Relaxed point defects in BaTaNbSe4 (Pbcm)

Each is one defect in a periodic cell, named by the atoms that it adds and removes. Nearby atoms may have rearranged, and its site needn't be the most stable one. Unless it was free, the lattice is the bulk crystal's, which may come from another functional.

Ba in place of one Nb atom (Ba17Nb15Se64Ta16, charge +1, atomic moments summing to 1.4 μB), loosely relaxed in r2SCAN:
112
Lattice="0 0 -14.1515 12.292 0 -7.0758 0 -16.2736 0" pbc="T T T"
Se 9.243 -13.798 -19.454
Nb 11.249 -12.172 -19.459
Ba 11.152 -8.135 -19.462
Se 9.336 -2.47 -19.459
Se 12.263 -13.864 -17.696
Ta 8.156 -12.19 -17.699
Se 12.29 -10.564 -17.666
Ta 10.128 -4.074 -17.532
Se 12.123 -2.329 -17.451
Se 12.061 -5.883 -17.396
Ba 7.314 -8.19 -15.964
Se 9.104 -13.837 -15.944
Nb 5.087 -12.256 -15.936
Nb 11.238 -12.232 -15.924
Se 3.102 -10.609 -15.903
Se 9.238 -10.592 -15.912
Se 3.154 -5.673 -15.873
Nb 7.183 -4.081 -15.928
Se 3.02 -2.468 -15.884
Se 9.134 -2.412 -15.861
Ba 4.924 -0.008 -15.927
Ba 11.034 -16.219 -15.77
Se 9.222 -5.722 -15.817
Se 6.12 -13.868 -14.156
Ta 8.161 -12.226 -14.157
Se 6.128 -10.608 -14.181
Se 12.263 -10.561 -14.157
Ta 4.317 -4.02 -14.173
Se 6.269 -2.37 -14.207
Se 12.283 -13.824 -14.124
Ta 2.017 -12.224 -14.147
Se 6.251 -5.717 -14.149
Se 12.275 -5.732 -14.057
Ta 10.264 -4.044 -14.127
Se 12.29 -2.386 -14.097
Ba 7.293 -16.218 -12.381
Se 3.075 -13.852 -12.379
Se 9.247 -13.839 -12.381
Nb 5.084 -12.211 -12.385
Nb 11.225 -12.171 -12.384
Se 2.987 -10.573 -12.38
Se 9.086 -10.578 -12.38
Ba 5.108 -8.236 -12.385
Ba 11.023 -8.174 -12.384
Se 3.451 -5.713 -12.39
Se 9.194 -5.656 -12.386
Ba 1.059 -4.137 -12.36
Nb 7.219 -4.006 -12.386
Se 9.314 -2.372 -12.384
Se 3.482 -2.246 -12.387
Ba 1.146 -0.051 -12.381
Se 12.278 -5.732 -10.715
Se 12.288 -2.389 -10.672
Se 6.12 -13.867 -10.609
Se 12.283 -13.825 -10.638
Ta 2.015 -12.223 -10.619
Ta 8.161 -12.228 -10.608
Se 6.127 -10.608 -10.583
Se 12.261 -10.561 -10.604
Se 6.248 -5.714 -10.624
Ta 4.305 -4.02 -10.596
Ta 10.264 -4.046 -10.639
Se 6.267 -2.376 -10.563
Ba 11.041 -16.222 -8.984
Se 9.225 -5.725 -8.953
Se 3.103 -10.609 -8.857
Se 3.152 -5.672 -8.899
Se 3.019 -2.469 -8.888
Se 9.138 -2.414 -8.911
Se 2.96 -13.861 -8.832
Se 9.105 -13.841 -8.817
Nb 5.088 -12.256 -8.833
Nb 11.237 -12.233 -8.844
Se 9.237 -10.595 -8.847
Ba 1.229 -8.171 -8.765
Ba 7.311 -8.189 -8.806
Nb 7.187 -4.084 -8.839
Ba 4.92 -0.011 -8.841
Nb 0.963 -4.098 -8.707
Se 12.071 -5.864 -7.368
Se 12.13 -2.35 -7.314
Ta 10.129 -4.076 -7.231
Se 12.264 -13.864 -7.064
Ta 2.02 -12.192 -7.075
Ta 8.156 -12.192 -7.066
Se 6.113 -10.567 -7.084
Se 12.29 -10.567 -7.096
Se 6.137 -5.708 -7.063
Ta 4.106 -4.061 -7.095
Se 6.141 -2.416 -7.074
Se 6.13 -13.858 -7.049
Ba 7.38 -16.26 -5.309
Ba 1.235 -16.222 -5.307
Se 3.099 -13.797 -5.304
Nb 5.092 -12.174 -5.309
Se 2.971 -10.54 -5.304
Se 9.129 -10.537 -5.306
Ba 4.953 -8.136 -5.309
Se 3.054 -5.677 -5.311
Se 9.205 -5.67 -5.307
Nb 1.046 -4.033 -5.308
Nb 7.201 -4.043 -5.31
Se 3.172 -2.415 -5.309
Se 6.132 -13.857 -3.565
Se 6.14 -5.707 -3.558
Ta 2.02 -12.193 -3.538
Se 6.111 -10.567 -3.529
Ta 4.106 -4.061 -3.518
Se 6.139 -2.416 -3.548
Nb 0.967 -4.098 -1.913
Se 2.96 -13.862 -1.778
Ba 1.229 -8.17 -1.845

Ba in place of one Nb atom (Ba17Nb15Se64Ta16, charge -1, atomic moments summing to 1.3 μB), loosely relaxed in r2SCAN:
112
Lattice="0 0 -14.1515 12.292 0 -7.0758 0 -16.2736 0" pbc="T T T"
Se 9.243 -13.804 -19.456
Nb 11.254 -12.176 -19.46
Ba 11.152 -8.104 -19.465
Se 9.325 -2.462 -19.467
Se 12.269 -13.866 -17.697
Ta 8.16 -12.191 -17.701
Ta 10.146 -4.076 -17.566
Se 12.136 -2.307 -17.453
Se 12.076 -5.896 -17.404
Ba 7.316 -8.157 -15.957
Se 9.11 -13.836 -15.944
Nb 5.093 -12.255 -15.936
Nb 11.244 -12.23 -15.923
Se 3.104 -10.607 -15.904
Se 9.238 -10.588 -15.914
Se 3.187 -5.698 -15.915
Nb 7.201 -4.088 -15.919
Se 9.143 -2.416 -15.873
Ba 4.932 -0.044 -15.915
Ba 11.031 -16.236 -15.763
Se 9.242 -5.726 -15.831
Se 6.126 -13.869 -14.154
Ta 8.165 -12.223 -14.156
Se 6.132 -10.602 -14.181
Se 12.271 -10.556 -14.158
Ta 4.262 -4.026 -14.205
Se 6.254 -2.391 -14.205
Se 12.29 -13.828 -14.123
Ta 2.021 -12.224 -14.148
Se 6.234 -5.711 -14.15
Se 12.279 -5.736 -14.058
Ta 10.269 -4.046 -14.132
Ba 7.294 -16.251 -12.393
Se 3.076 -13.853 -12.38
Se 9.248 -13.841 -12.382
Nb 5.091 -12.21 -12.385
Nb 11.233 -12.171 -12.383
Se 2.996 -10.57 -12.382
Se 9.099 -10.572 -12.38
Ba 5.117 -8.206 -12.385
Ba 11.044 -8.146 -12.366
Se 3.431 -5.723 -12.396
Se 9.204 -5.66 -12.385
Ba 1.044 -4.122 -12.38
Nb 7.232 -4.011 -12.385
Se 9.329 -2.376 -12.38
Se 3.477 -2.24 -12.391
Ba 1.149 -0.082 -12.38
Se 6.128 -13.871 -10.613
Se 12.288 -13.828 -10.638
Ta 2.02 -12.223 -10.62
Ta 8.167 -12.226 -10.611
Se 0.003 -10.561 -10.593
Se 6.134 -10.602 -10.583
Se 12.273 -10.559 -10.601
Se 6.259 -5.723 -10.627
Ta 10.273 -4.051 -10.63
Ta 4.315 -4.028 -10.616
Se 6.281 -2.382 -10.565
Ba 11.049 -16.249 -8.989
Se 3.106 -10.607 -8.857
Se 3.166 -5.673 -8.905
Se 9.254 -5.731 -8.932
Se 3.025 -2.479 -8.896
Se 9.156 -2.423 -8.894
Ba 4.925 -0.039 -8.856
Se 2.969 -13.864 -8.834
Se 9.114 -13.843 -8.82
Nb 5.095 -12.255 -8.834
Nb 11.244 -12.233 -8.843
Se 9.24 -10.593 -8.847
Ba 7.325 -8.165 -8.804
Ba 1.237 -8.144 -8.771
Nb 7.205 -4.092 -8.845
Nb 0.97 -4.1 -8.706
Se 12.106 -5.883 -7.343
Se 12.161 -2.322 -7.3
Ta 10.174 -4.078 -7.2
Se 6.133 -13.864 -7.052
Se 12.27 -13.868 -7.065
Ta 2.026 -12.193 -7.076
Ta 8.16 -12.195 -7.068
Se 6.118 -10.564 -7.083
Se 6.146 -5.715 -7.069
Ta 4.12 -4.062 -7.102
Se 6.154 -2.414 -7.084
Se 0.003 -2.386 -7.022
Ba 1.234 -16.255 -5.293
Se 3.1 -13.806 -5.306
Nb 5.097 -12.178 -5.309
Se 2.981 -10.542 -5.305
Se 9.137 -10.539 -5.307
Ba 4.954 -8.106 -5.297
Se 3.054 -5.677 -5.327
Se 9.19 -5.68 -5.317
Nb 1.046 -4.035 -5.313
Nb 7.195 -4.044 -5.315
Se 3.178 -2.415 -5.325
Ba 7.374 -0.01 -5.309
Se 6.135 -13.862 -3.562
Se 0.006 -5.722 -3.616
Se 6.155 -5.709 -3.559
Se 0.019 -2.408 -3.574
Ta 2.027 -12.196 -3.539
Se 6.117 -10.563 -3.528
Ta 4.12 -4.062 -3.541
Se 6.157 -2.415 -3.544
Nb 1.024 -4.108 -1.87
Se 2.97 -13.867 -1.777
Ba 1.24 -8.135 -1.843
Se 3.034 -2.459 -1.78
Se 0.005 -10.564 -0.02

Ba in place of one Nb atom (Ba17Nb15Se64Ta16, charge -3), relaxed in r2SCAN:
112
Lattice="0 0 -14.1515 12.292 0 -7.0758 0 -16.2736 0" pbc="T T T"
Se 9.238 -13.809 -19.456
Nb 11.252 -12.176 -19.461
Ba 11.146 -8.065 -19.464
Se 9.307 -2.45 -19.465
Se 12.271 -13.866 -17.701
Ta 8.158 -12.195 -17.701
Se 6.154 -2.411 -17.685
Ta 10.164 -4.074 -17.614
Se 12.159 -2.294 -17.489
Se 12.107 -5.891 -17.449
Ba 7.331 -8.128 -15.967
Se 9.115 -13.84 -15.944
Nb 5.093 -12.255 -15.935
Nb 11.245 -12.229 -15.926
Se 3.1 -10.606 -15.906
Se 9.234 -10.59 -15.915
Se 3.184 -5.688 -15.9
Se 9.267 -5.727 -15.86
Nb 7.212 -4.098 -15.917
Se 9.153 -2.429 -15.891
Ba 4.919 -0.075 -15.899
Ba 11.031 -0.001 -15.777
Se 6.127 -13.873 -14.152
Ta 8.166 -12.224 -14.156
Se 6.136 -10.599 -14.185
Se 12.276 -10.553 -14.163
Se 6.239 -5.721 -14.151
Ta 4.273 -4.031 -14.183
Se 6.264 -2.399 -14.208
Se 12.286 -13.833 -14.129
Ta 2.02 -12.221 -14.147
Ta 10.268 -4.051 -14.14
Se 3.073 -13.85 -12.381
Se 9.244 -13.842 -12.379
Nb 5.093 -12.208 -12.385
Nb 11.236 -12.171 -12.385
Se 3 -10.566 -12.382
Se 9.104 -10.569 -12.382
Ba 5.135 -8.187 -12.385
Ba 11.053 -8.118 -12.382
Se 3.418 -5.756 -12.39
Se 9.204 -5.662 -12.384
Ba 1.075 -4.105 -12.382
Nb 7.23 -4.017 -12.385
Se 9.331 -2.383 -12.382
Se 3.482 -2.207 -12.387
Ba 1.144 -0.105 -12.384
Ba 7.291 -0.008 -12.386
Se 6.129 -13.871 -10.614
Se 12.287 -13.831 -10.638
Ta 2.02 -12.22 -10.621
Ta 8.166 -12.223 -10.61
Se 0.003 -10.558 -10.596
Se 6.135 -10.598 -10.58
Se 12.276 -10.554 -10.602
Se 6.239 -5.719 -10.622
Ta 10.273 -4.052 -10.624
Ta 4.271 -4.031 -10.587
Se 6.263 -2.4 -10.566
Ba 11.033 0.001 -8.991
Se 3.099 -10.604 -8.856
Se 3.182 -5.687 -8.874
Se 9.268 -5.728 -8.912
Se 3.023 -2.471 -8.865
Se 9.154 -2.429 -8.882
Ba 4.92 -0.076 -8.871
Se 2.972 -13.867 -8.838
Se 9.115 -13.839 -8.82
Nb 5.093 -12.253 -8.834
Nb 11.244 -12.229 -8.844
Se 9.234 -10.589 -8.845
Ba 1.234 -8.101 -8.787
Ba 7.33 -8.126 -8.802
Nb 7.21 -4.098 -8.849
Nb 1.001 -4.106 -8.747
Se 12.111 -5.891 -7.323
Se 12.162 -2.295 -7.283
Ta 10.172 -4.075 -7.157
Se 6.131 -13.869 -7.056
Se 12.269 -13.866 -7.067
Ta 2.025 -12.198 -7.078
Ta 8.157 -12.195 -7.066
Se 6.118 -10.562 -7.084
Se 6.144 -5.711 -7.061
Ta 4.115 -4.058 -7.088
Se 6.154 -2.409 -7.085
Se 0 -5.721 -7.003
Se 0.013 -2.404 -7.043
Se 3.094 -13.813 -5.306
Nb 5.096 -12.184 -5.309
Se 2.984 -10.546 -5.306
Se 9.138 -10.54 -5.305
Ba 4.948 -8.086 -5.308
Se 3.05 -5.677 -5.313
Se 9.16 -5.691 -5.313
Nb 1.049 -4.032 -5.307
Nb 7.19 -4.036 -5.309
Se 3.18 -2.404 -5.312
Ba 1.221 -0.007 -5.309
Ba 7.362 -0.034 -5.308
Se 6.132 -13.868 -3.559
Se 0.004 -5.725 -3.615
Se 6.145 -5.711 -3.558
Se 0.015 -2.403 -3.574
Ta 2.026 -12.198 -3.539
Se 6.117 -10.562 -3.53
Ta 4.115 -4.059 -3.533
Nb 1.001 -4.106 -1.866
Se 2.971 -13.867 -1.775
Ba 1.239 -8.104 -1.828
Se 3.024 -2.471 -1.762
Se 0.004 -10.56 -0.018

Ba in place of one Nb atom (Ba17Nb15Se64Ta16, charge -2, atomic moments summing to 0.6 μB), relaxed in r2SCAN:
112
Lattice="0 0 -14.1515 12.292 0 -7.0758 0 -16.2736 0" pbc="T T T"
Se 9.239 -13.808 -19.456
Nb 11.252 -12.177 -19.46
Ba 11.149 -8.081 -19.462
Se 9.312 -2.45 -19.463
Se 12.271 -13.867 -17.7
Ta 8.159 -12.194 -17.701
Se 6.153 -2.418 -17.687
Ta 10.151 -4.078 -17.602
Se 12.15 -2.304 -17.476
Se 12.094 -5.895 -17.431
Ba 7.329 -8.143 -15.968
Se 9.114 -13.84 -15.944
Nb 5.093 -12.254 -15.936
Nb 11.245 -12.231 -15.926
Se 3.102 -10.605 -15.906
Se 9.237 -10.591 -15.915
Se 3.18 -5.689 -15.894
Nb 7.212 -4.092 -15.916
Se 9.155 -2.424 -15.886
Ba 4.93 -0.053 -15.905
Ba 11.038 -16.259 -15.774
Se 9.259 -5.726 -15.849
Se 6.128 -13.871 -14.153
Ta 8.167 -12.224 -14.156
Se 6.136 -10.6 -14.185
Se 12.274 -10.557 -14.162
Se 6.249 -5.718 -14.15
Ta 4.29 -4.028 -14.189
Se 6.272 -2.39 -14.207
Se 12.288 -13.831 -14.127
Ta 2.02 -12.221 -14.147
Se 12.289 -5.726 -14.074
Ta 10.272 -4.05 -14.139
Ba 7.295 -16.265 -12.38
Se 3.074 -13.851 -12.381
Se 9.247 -13.842 -12.38
Nb 5.093 -12.208 -12.386
Nb 11.235 -12.172 -12.385
Se 2.998 -10.567 -12.382
Se 9.102 -10.571 -12.381
Ba 5.131 -8.197 -12.386
Ba 11.049 -8.132 -12.387
Se 3.432 -5.736 -12.396
Se 9.203 -5.661 -12.386
Ba 1.07 -4.117 -12.363
Nb 7.231 -4.013 -12.385
Se 9.33 -2.38 -12.384
Se 3.487 -2.222 -12.39
Ba 1.15 -0.101 -12.384
Se 6.128 -13.87 -10.614
Se 12.287 -13.831 -10.639
Ta 2.02 -12.221 -10.621
Ta 8.166 -12.224 -10.611
Se 0.003 -10.56 -10.595
Se 6.134 -10.6 -10.582
Se 12.273 -10.556 -10.603
Se 6.24 -5.716 -10.624
Ta 10.27 -4.051 -10.628
Ta 4.275 -4.027 -10.581
Se 6.264 -2.393 -10.566
Ba 11.04 -16.261 -8.985
Se 3.101 -10.605 -8.857
Se 3.179 -5.69 -8.879
Se 9.258 -5.727 -8.92
Nb 7.209 -4.093 -8.852
Se 3.023 -2.466 -8.866
Se 9.155 -2.426 -8.888
Ba 4.924 -0.061 -8.866
Se 2.971 -13.866 -8.837
Se 9.115 -13.841 -8.82
Nb 5.093 -12.253 -8.835
Nb 11.244 -12.231 -8.844
Se 9.236 -10.59 -8.846
Ba 1.234 -8.118 -8.776
Ba 7.323 -8.141 -8.807
Nb 1.003 -4.107 -8.736
Se 12.1 -5.878 -7.338
Se 12.157 -2.321 -7.294
Ta 10.16 -4.077 -7.166
Se 6.131 -13.866 -7.056
Se 12.27 -13.867 -7.065
Ta 2.026 -12.196 -7.078
Ta 8.159 -12.195 -7.067
Se 6.118 -10.562 -7.085
Se 6.145 -5.708 -7.067
Ta 4.112 -4.06 -7.092
Se 6.153 -2.413 -7.085
Se 0.012 -2.401 -7.039
Ba 1.225 -16.268 -5.311
Se 3.096 -13.81 -5.306
Nb 5.096 -12.18 -5.31
Se 2.983 -10.543 -5.306
Se 9.139 -10.54 -5.306
Ba 4.953 -8.093 -5.312
Se 3.05 -5.676 -5.312
Se 9.167 -5.693 -5.312
Nb 1.045 -4.034 -5.307
Nb 7.195 -4.04 -5.311
Se 3.177 -2.412 -5.311
Ba 7.361 -0.023 -5.311
Se 6.133 -13.864 -3.561
Se -0.001 -5.726 -3.623
Se 6.147 -5.706 -3.556
Se 0.01 -2.402 -3.58
Ta 2.026 -12.197 -3.54
Se 6.116 -10.561 -3.53
Ta 4.111 -4.061 -3.526
Nb 1.002 -4.105 -1.879
Se 2.971 -13.866 -1.776
Ba 1.23 -8.124 -1.833
Se 3.028 -2.465 -1.754
Se 0.003 -10.562 -0.018

Ba in place of one Se atom (Ba17Nb16Se63Ta16, charge +2), relaxed in r2SCAN:
112
Lattice="0 0 -14.1515 12.292 0 -7.0758 0 -16.2736 0" pbc="T T T"
Nb 11.246 -12.134 -19.459
Se 9.365 -2.414 -19.499
Ba 11.094 -8.104 -19.442
Ta 8.158 -12.257 -17.681
Se 6.187 -5.654 -17.71
Ta 10.315 -4.042 -17.714
Se 12.28 -10.543 -17.643
Ba 11.4 -0.023 -16.125
Ba 7.402 -8.13 -15.984
Se 3.206 -5.737 -15.955
Se 9.272 -2.38 -15.975
Se 9.165 -13.924 -15.915
Nb 5.086 -12.31 -15.889
Nb 11.263 -12.274 -15.92
Se 9.23 -10.666 -15.893
Se 9.335 -5.646 -15.925
Nb 7.22 -4.014 -15.931
Ba 4.831 -0.041 -15.935
Se 6.132 -10.581 -14.197
Se 6.212 -5.671 -14.183
Ta 4.14 -4.071 -14.174
Se 12.254 -13.917 -14.141
Ta 8.134 -12.265 -14.113
Ta 2.006 -12.182 -14.149
Se 0.034 -5.753 -14.141
Ta 10.284 -4.005 -14.142
Se 6.123 -2.389 -14.141
Se 6.094 -13.91 -13.975
Ba 8.257 -0.111 -13.93
Ba 1.23 -16.26 -12.527
Ba 5 -8.066 -12.481
Se 3.137 -13.765 -12.365
Nb 11.181 -12.236 -12.376
Se 9.102 -10.564 -12.39
Se 2.986 -10.496 -12.401
Ba 11.089 -8.125 -12.426
Se 3.085 -5.672 -12.392
Se 9.201 -5.668 -12.42
Nb 1.086 -4.051 -12.421
Nb 7.208 -4.009 -12.382
Se 3.199 -2.405 -12.418
Nb 5.13 -12.063 -12.309
Se 9.333 -2.417 -12.276
Se 9.053 -13.842 -12.231
Ba 5.597 -15.383 -10.845
Se 0.045 -13.808 -10.685
Se 0.083 -2.427 -10.69
Se 12.188 -13.835 -10.552
Ta 2.062 -12.156 -10.622
Ta 8.042 -12.083 -10.587
Se 12.249 -10.582 -10.628
Se 6.102 -10.404 -10.612
Se 0.055 -5.687 -10.626
Se 6.181 -5.697 -10.649
Ta 10.276 -4.12 -10.594
Ta 4.178 -4.034 -10.643
Se 6.202 -2.378 -10.597
Se 12.272 -2.47 -10.531
Se 3.103 -13.878 -8.983
Nb 5.171 -12.149 -8.955
Se 9.02 -13.784 -8.887
Se 3.195 -5.645 -8.854
Nb 7.19 -4.097 -8.852
Nb 1.089 -4.03 -8.861
Se 3.126 -2.376 -8.933
Ba 10.948 -16.265 -8.764
Nb 11.186 -12.189 -8.831
Se 3.114 -10.6 -8.798
Se 9.213 -10.512 -8.844
Ba 1.238 -8.107 -8.831
Ba 7.262 -8.106 -8.778
Se 9.301 -5.756 -8.834
Se 9.205 -2.508 -8.841
Ba 4.071 -16.248 -7.185
Se 6.183 -13.873 -7.212
Se 12.241 -13.805 -7.064
Ta 2.036 -12.295 -7.101
Ta 8.139 -12.162 -7.088
Se 0.003 -10.636 -7.076
Se 6.079 -10.569 -7.061
Se 12.268 -10.525 -7.09
Se 0.022 -5.654 -7.089
Ta 10.291 -4.102 -7.082
Ta 4.131 -3.982 -7.087
Se 0.039 -2.366 -7.087
Se 6.199 -2.37 -7.13
Se 6.131 -5.663 -7.037
Ba 7.481 -16.247 -5.312
Se 3.028 -13.905 -5.256
Se 9.269 -13.784 -5.339
Nb 5.088 -12.277 -5.333
Se 2.974 -10.656 -5.316
Se 9.095 -10.545 -5.261
Se 9.191 -5.665 -5.293
Se 3.06 -5.62 -5.339
Nb 1.033 -4.012 -5.302
Nb 7.208 -3.989 -5.317
Se 3.112 -2.361 -5.275
Ba 4.899 -8.127 -5.239
Ba 0.881 -16.269 -5.095
Se 0.032 -5.749 -3.579
Se 6.164 -2.36 -3.551
Se 6.133 -13.928 -3.535
Ta 1.978 -12.244 -3.519
Se 6.102 -10.652 -3.518
Ta 4.136 -4.037 -3.546
Se 3.106 -10.63 -1.788
Ba 1.203 -8.163 -1.786
Nb 1.058 -4.148 -1.774
Se 3.017 -2.481 -1.774
Se 2.925 -13.877 -1.728
Se 0.026 -2.454 -0.052

Ba in place of one Se atom (Ba17Nb16Se63Ta16, charge -2), loosely relaxed in r2SCAN:
112
Lattice="0 0 -14.1515 12.292 0 -7.0758 0 -16.2736 0" pbc="T T T"
Se 12.279 -13.805 -21.206
Se 9.28 -13.789 -19.483
Nb 11.256 -12.13 -19.454
Ba 11.093 -8.118 -19.46
Se 9.333 -2.417 -19.48
Se 6.143 -13.918 -17.683
Ta 8.169 -12.245 -17.677
Ta 10.289 -4.053 -17.7
Se 12.27 -10.522 -17.65
Ba 11.375 -16.264 -16.125
Ba 7.4 -8.157 -16.004
Se 3.182 -5.734 -15.958
Se 9.243 -2.384 -15.953
Se 9.174 -13.897 -15.895
Nb 5.103 -12.278 -15.901
Nb 11.279 -12.256 -15.917
Se 9.252 -10.647 -15.899
Se 9.316 -5.664 -15.916
Nb 7.202 -4.035 -15.929
Ba 4.874 -0.007 -15.876
Ta 2.033 -12.164 -14.153
Se 6.158 -10.524 -14.229
Se 6.196 -5.698 -14.182
Ta 4.128 -4.089 -14.169
Se 12.28 -13.897 -14.141
Ta 8.139 -12.219 -14.119
Se 0.01 -5.754 -14.149
Ta 10.263 -4.03 -14.134
Se 6.123 -2.414 -14.136
Se 6.093 -13.873 -13.992
Ba 8.25 -0.062 -13.861
Ba 1.308 -16.223 -12.466
Ba 5.015 -8.091 -12.462
Se 3.166 -13.742 -12.354
Nb 11.194 -12.203 -12.377
Nb 5.068 -12.013 -12.4
Se 9.111 -10.527 -12.398
Se 2.94 -10.421 -12.428
Ba 11.096 -8.141 -12.41
Se 3.063 -5.707 -12.394
Se 9.181 -5.696 -12.403
Nb 1.059 -4.076 -12.411
Nb 7.18 -4.032 -12.37
Se 3.171 -2.453 -12.409
Se 9.302 -2.447 -12.279
Se 9.069 -13.788 -12.213
Ba 6.086 -14.962 -10.754
Se 0.079 -13.785 -10.677
Se 0.062 -2.44 -10.67
Se 12.209 -13.828 -10.568
Ta 2.075 -12.102 -10.648
Se 12.278 -10.569 -10.626
Se 6.106 -10.428 -10.637
Se 0.022 -5.715 -10.621
Se 6.166 -5.721 -10.635
Ta 4.157 -4.068 -10.636
Ta 10.254 -4.127 -10.589
Se 6.154 -2.368 -10.602
Ta 8.107 -12.037 -10.508
Se 12.249 -2.463 -10.535
Se 3.128 -13.807 -9.014
Se 9.051 -13.785 -8.867
Nb 5.232 -12.141 -8.906
Nb 1.065 -4.068 -8.854
Nb 7.167 -4.094 -8.855
Se 3.087 -2.428 -8.936
Ba 10.984 -16.242 -8.75
Nb 11.217 -12.184 -8.824
Se 3.15 -10.553 -8.817
Se 9.283 -10.463 -8.8
Ba 7.248 -8.161 -8.797
Ba 1.23 -8.148 -8.842
Se 9.277 -5.758 -8.822
Se 3.176 -5.684 -8.842
Se 9.191 -2.498 -8.839
Ba 4.065 -16.221 -7.35
Se 6.216 -13.869 -7.196
Ta 2.061 -12.263 -7.122
Ta 8.172 -12.14 -7.083
Se 0.02 -10.608 -7.076
Se 12.286 -10.526 -7.087
Se 0.005 -5.681 -7.075
Ta 10.268 -4.099 -7.071
Ta 4.113 -4.006 -7.087
Se 0.012 -2.38 -7.094
Se 6.175 -2.381 -7.128
Se 6.109 -10.532 -7.034
Se 6.121 -5.682 -7.043
Ba 7.435 -16.229 -5.325
Se 3.058 -13.908 -5.292
Nb 5.111 -12.26 -5.329
Se 2.989 -10.645 -5.326
Se 9.114 -10.538 -5.252
Ba 4.894 -8.136 -5.251
Se 9.171 -5.676 -5.285
Se 3.04 -5.63 -5.331
Nb 1.019 -4.016 -5.302
Nb 7.18 -4.003 -5.311
Se 3.102 -2.352 -5.296
Ba 0.888 -16.261 -5.123
Se 0.021 -5.746 -3.564
Se 6.161 -5.667 -3.553
Ta 4.119 -4.034 -3.55
Ta 2.002 -12.241 -3.537
Se 6.118 -10.629 -3.532
Se 6.147 -2.361 -3.538
Se 3.116 -10.61 -1.815
Ba 1.198 -8.178 -1.77
Nb 1.044 -4.135 -1.766
Se 3.018 -2.469 -1.764
Se 2.948 -13.866 -1.741
Se 0.013 -2.449 -0.025

Ba in place of one Se atom (Ba17Nb16Se63Ta16, charge +1, atomic moments summing to 0.8 μB), relaxed in r2SCAN:
112
Lattice="0 0 -14.1515 12.292 0 -7.0758 0 -16.2736 0" pbc="T T T"
Se 9.278 -13.792 -19.473
Nb 11.254 -12.139 -19.452
Se 9.354 -2.421 -19.498
Se 9.111 -10.544 -19.393
Ba 11.101 -8.114 -19.445
Ta 8.165 -12.257 -17.672
Ta 10.307 -4.048 -17.714
Se 12.279 -10.546 -17.639
Ba 11.393 -0.017 -16.129
Ba 7.414 -8.137 -16.01
Se 3.192 -5.742 -15.962
Se 9.264 -2.382 -15.975
Se 9.167 -13.924 -15.906
Nb 5.086 -12.294 -15.905
Nb 11.27 -12.279 -15.916
Se 9.242 -10.667 -15.886
Se 9.328 -5.646 -15.921
Nb 7.212 -4.019 -15.932
Ba 4.823 -0.033 -15.929
Ta 2.013 -12.174 -14.153
Se 6.156 -10.55 -14.239
Se 6.209 -5.679 -14.186
Ta 4.131 -4.086 -14.177
Se 12.263 -13.924 -14.141
Ta 8.135 -12.258 -14.113
Se 0.019 -5.758 -14.149
Ta 10.275 -4.006 -14.139
Se 6.112 -2.399 -14.144
Se 6.093 -13.902 -14.02
Ba 8.241 -0.107 -13.934
Ba 1.276 -16.253 -12.506
Ba 5.002 -8.081 -12.489
Se 3.144 -13.761 -12.374
Nb 11.177 -12.245 -12.373
Nb 5.096 -12.041 -12.41
Se 9.096 -10.577 -12.373
Se 2.95 -10.464 -12.407
Ba 11.071 -8.146 -12.422
Se 3.075 -5.692 -12.395
Se 9.192 -5.667 -12.416
Nb 1.073 -4.068 -12.421
Nb 7.192 -4.01 -12.377
Se 3.184 -2.436 -12.42
Se 9.317 -2.416 -12.276
Se 9.028 -13.845 -12.206
Ba 5.861 -15.11 -10.826
Se 0.06 -13.809 -10.68
Se 6.171 -5.705 -10.65
Se 0.077 -2.435 -10.689
Se 12.19 -13.843 -10.552
Ta 2.066 -12.146 -10.631
Se 12.247 -10.594 -10.629
Se 6.08 -10.427 -10.638
Se 0.042 -5.701 -10.62
Ta 10.265 -4.117 -10.593
Ta 4.166 -4.049 -10.644
Se 6.171 -2.368 -10.601
Ta 8.032 -12.079 -10.522
Se 12.265 -2.466 -10.535
Se 3.131 -13.855 -8.99
Se 9.024 -13.795 -8.856
Nb 5.235 -12.144 -8.898
Se 3.181 -5.662 -8.851
Nb 7.175 -4.094 -8.86
Nb 1.074 -4.044 -8.858
Se 3.108 -2.399 -8.935
Nb 11.191 -12.198 -8.821
Se 3.127 -10.599 -8.806
Se 9.231 -10.505 -8.819
Ba 1.235 -8.135 -8.824
Ba 7.246 -8.137 -8.803
Se 9.283 -5.756 -8.837
Se 9.194 -2.504 -8.841
Ba 10.957 -16.262 -8.748
Ba 4.077 -16.242 -7.247
Se 6.206 -13.879 -7.178
Se 12.257 -13.812 -7.056
Ta 2.044 -12.29 -7.105
Ta 8.154 -12.158 -7.063
Se 0.003 -10.642 -7.067
Se 12.267 -10.53 -7.088
Se 0.009 -5.662 -7.082
Ta 10.28 -4.105 -7.084
Ta 4.123 -3.994 -7.089
Se 0.03 -2.368 -7.088
Se 6.19 -2.377 -7.129
Se 6.101 -10.55 -7.029
Se 6.128 -5.673 -7.044
Ba 7.477 -16.243 -5.303
Se 3.041 -13.91 -5.27
Nb 5.097 -12.272 -5.326
Se 2.974 -10.655 -5.32
Se 9.185 -5.673 -5.293
Se 3.049 -5.624 -5.339
Nb 1.024 -4.013 -5.303
Nb 7.199 -3.997 -5.317
Se 3.109 -2.36 -5.287
Ba 4.891 -8.13 -5.236
Ba 0.901 -16.262 -5.104
Se 0.019 -5.749 -3.581
Se 6.176 -5.658 -3.559
Se 6.155 -2.364 -3.551
Se 6.136 -13.927 -3.532
Ta 1.982 -12.248 -3.528
Se 6.111 -10.643 -3.525
Ta 4.126 -4.039 -3.55
Se 3.101 -10.622 -1.804
Ba 1.19 -8.175 -1.79
Nb 1.047 -4.148 -1.775
Se 3.012 -2.484 -1.773
Se 2.929 -13.871 -1.735
Se 0.021 -2.456 -0.043
